Relaxed structures: Pm-3m YMg(100) on R-3m Sb2Te3(0001)

8 cells of YMg(100) on 7 of Sb2Te3(0001), with [001] along [10-10]; the film is strained by −1.5% and −2.5% in the plane and +2.6% along its normal. The learned potential PET-MAD placed the film on the substrate, for up to three pairs of terminations. DFT then relaxed up to 6 Å on each side of the interface, with the rest of the substrate held and the rest of the film rigid, and the same atoms of each slab alone.

The interface (32 Mg, 42 Sb, 63 Te and 32 Y atoms), relaxed in r2SCAN+rVV10:
169
Lattice="0 7.4168 0 -14.9872 -3.7084 0 0 0 57.6" pbc="T T F"
Te -12.841 0 6.506
Te -8.559 0 6.506
Te -4.277 0 6.506
Te -14.982 3.709 6.506
Te -10.7 3.709 6.506
Te -6.418 3.709 6.506
Te -2.136 3.709 6.506
Sb -12.842 -2.469 8.197
Sb -14.983 1.239 8.197
Sb -10.701 1.239 8.197
Sb -6.419 1.239 8.197
Sb -2.137 1.239 8.197
Sb -8.56 4.948 8.197
Sb -4.278 4.948 8.197
Te -14.985 -1.234 10.169
Te -10.703 -1.234 10.169
Te -6.421 -1.234 10.169
Te -12.844 2.474 10.169
Te -8.562 2.474 10.169
Te -4.28 2.474 10.169
Te -2.139 6.183 10.169
Sb -12.846 0 12.137
Sb -8.564 0 12.137
Sb -4.282 0 12.137
Sb 0 0 12.137
Sb -10.705 3.708 12.137
Sb -6.423 3.708 12.137
Sb -2.141 3.708 12.137
Te -12.846 -2.472 13.838
Te -10.705 1.236 13.838
Te -6.423 1.236 13.838
Te -2.141 1.236 13.838
Te -8.564 4.944 13.838
Te -4.282 4.944 13.838
Te 0 4.944 13.838
Te -10.705 -1.236 16.867
Te -6.423 -1.236 16.867
Te -12.846 2.472 16.867
Te -8.564 2.472 16.867
Te -4.282 2.472 16.867
Te 0 2.472 16.867
Te -2.141 6.181 16.867
Sb -12.846 0 18.568
Sb -8.564 0 18.568
Sb -4.282 0 18.568
Sb 0 0 18.568
Sb -10.705 3.708 18.568
Sb -6.423 3.708 18.568
Sb -2.141 3.708 18.568
Te -12.846 -2.472 20.542
Te -10.705 1.236 20.542
Te -6.423 1.236 20.542
Te -2.141 1.236 20.542
Te -8.564 4.944 20.542
Te -4.282 4.944 20.542
Te 0 4.944 20.542
Sb -10.705 -1.236 22.516
Sb -6.423 -1.236 22.516
Sb -12.846 2.472 22.516
Sb -8.564 2.472 22.516
Sb -4.282 2.472 22.516
Sb 0 2.472 22.516
Sb -2.141 6.181 22.516
Te -12.846 0 24.217
Te -8.564 0 24.217
Te -4.282 0 24.217
Te 0 0 24.217
Te -10.705 3.708 24.217
Te -6.423 3.708 24.217
Te -2.141 3.708 24.217
Te -12.846 -2.472 27.246
Te -10.705 1.236 27.246
Te -6.423 1.236 27.246
Te -2.141 1.236 27.246
Te -8.564 4.944 27.246
Te -4.282 4.944 27.246
Te 0 4.944 27.246
Sb -10.705 -1.236 28.947
Sb -6.423 -1.236 28.947
Sb -12.846 2.472 28.947
Sb -8.564 2.472 28.947
Sb -4.282 2.472 28.947
Sb 0 2.472 28.947
Sb -2.141 6.181 28.947
Te -10.78 3.67 30.739
Te -2.196 3.673 30.768
Te -8.566 -0.009 30.905
Te -14.913 3.722 30.927
Te -12.88 -0.041 31.001
Te -6.548 3.662 31.01
Te -4.276 0.019 31.137
Sb -8.515 5.086 32.54
Sb -11.393 1.682 32.662
Sb -0.611 5.486 32.964
Sb -4.59 5.367 33.158
Sb -2.654 0.052 33.545
Sb -13.392 3.614 33.461
Sb -6.936 -1.047 34.483
Te -8.512 2.526 35.684
Te -11.854 -1.165 35.979
Te -0.786 2.556 36.011
Te -4.589 2.542 36.135
Te -12.068 2.54 36.258
Te -0.841 6.227 36.381
Te -4.447 6.25 36.586
Y -6.68 4.437 37.075
Y -6.66 0.656 37.156
Y -13.89 -2.945 37.511
Y -13.874 0.598 37.538
Y -10.111 0.654 37.564
Y -2.649 0.794 37.647
Y -10.122 4.419 37.565
Y -2.667 4.276 37.692
Mg -8.224 -1.185 39.421
Mg -4.816 2.533 39.402
Mg -4.724 6.243 39.446
Mg -12.072 2.541 39.485
Mg -8.224 2.548 39.517
Mg -0.775 6.246 39.515
Mg -12.045 -1.182 39.57
Mg -0.744 2.527 39.609
Y -2.749 0.7 41.343
Y -13.923 -3.042 41.394
Y -13.925 0.69 41.391
Y -10.186 0.691 41.365
Y -6.467 0.68 41.432
Y -10.182 4.38 41.373
Y -6.457 4.387 41.438
Y -2.748 4.366 41.352
Mg -12.075 -1.175 43.318
Mg -8.328 -1.175 43.318
Mg -12.075 2.533 43.318
Mg -8.328 2.533 43.318
Mg -4.582 2.533 43.318
Mg -0.835 2.533 43.318
Mg -4.582 6.242 43.318
Mg -0.835 6.242 43.318
Y -13.948 -3.029 45.269
Y -13.948 0.679 45.269
Y -10.202 0.679 45.269
Y -6.455 0.679 45.269
Y -2.708 0.679 45.269
Y -10.202 4.387 45.269
Y -6.455 4.388 45.269
Y -2.708 4.387 45.269
Mg -12.073 -1.176 47.197
Mg -8.326 -1.176 47.197
Mg -12.073 2.533 47.197
Mg -8.326 2.533 47.197
Mg -4.58 2.533 47.197
Mg -0.833 2.533 47.197
Mg -4.58 6.241 47.197
Mg -0.833 6.241 47.197
Y -13.95 -3.03 49.153
Y -13.95 0.679 49.153
Y -10.203 0.679 49.153
Y -6.456 0.679 49.153
Y -2.709 0.679 49.153
Y -10.203 4.387 49.153
Y -6.456 4.387 49.153
Y -2.709 4.387 49.153
Mg -12.075 -1.175 51.151
Mg -8.328 -1.175 51.151
Mg -12.075 2.533 51.151
Mg -8.328 2.533 51.151
Mg -4.581 2.533 51.151
Mg -0.835 2.533 51.151
Mg -4.581 6.242 51.151
Mg -0.835 6.242 51.151

The strained slab of Pm-3m YMg(100) alone (32 Mg and 32 Y atoms), relaxed in r2SCAN+rVV10:
64
Lattice="0 7.4168 0 -14.9872 -3.7084 0 0 0 26.88" pbc="T T F"
Y -14.11 -3.095 6.676
Y -14.11 0.613 6.676
Y -10.363 0.613 6.676
Y -6.616 0.613 6.676
Y -2.869 0.613 6.676
Y -10.363 4.322 6.676
Y -6.616 4.322 6.676
Y -2.869 4.322 6.676
Mg -12.236 -1.241 8.527
Mg -8.489 -1.241 8.527
Mg -12.236 2.467 8.527
Mg -8.489 2.467 8.527
Mg -4.742 2.467 8.527
Mg -0.996 2.467 8.527
Mg -4.742 6.175 8.527
Mg -0.996 6.175 8.527
Y -14.109 -3.096 10.459
Y -14.109 0.612 10.459
Y -10.362 0.612 10.459
Y -6.615 0.612 10.459
Y -2.869 0.613 10.459
Y -10.362 4.321 10.459
Y -6.615 4.321 10.459
Y -2.869 4.321 10.459
Mg -12.235 -1.242 12.407
Mg -8.489 -1.242 12.407
Mg -12.235 2.466 12.407
Mg -8.489 2.466 12.407
Mg -4.742 2.466 12.407
Mg -0.995 2.466 12.407
Mg -4.742 6.174 12.407
Mg -0.995 6.174 12.407
Y -14.109 -3.097 14.358
Y -14.109 0.612 14.358
Y -10.362 0.612 14.358
Y -6.615 0.612 14.358
Y -2.868 0.612 14.358
Y -10.362 4.32 14.358
Y -6.615 4.32 14.358
Y -2.868 4.32 14.358
Mg -12.233 -1.243 16.286
Mg -8.487 -1.243 16.286
Mg -12.233 2.466 16.286
Mg -8.487 2.466 16.286
Mg -4.74 2.466 16.286
Mg -0.993 2.466 16.286
Mg -4.74 6.174 16.286
Mg -0.993 6.174 16.286
Y -14.11 -3.097 18.243
Y -14.11 0.612 18.243
Y -10.363 0.612 18.243
Y -6.617 0.612 18.243
Y -2.87 0.612 18.243
Y -10.363 4.32 18.243
Y -6.617 4.32 18.243
Y -2.87 4.32 18.243
Mg -12.235 -1.242 20.24
Mg -8.488 -1.242 20.24
Mg -12.235 2.466 20.24
Mg -8.488 2.466 20.24
Mg -4.742 2.466 20.24
Mg -0.995 2.466 20.24
Mg -4.742 6.175 20.24
Mg -0.995 6.175 20.24
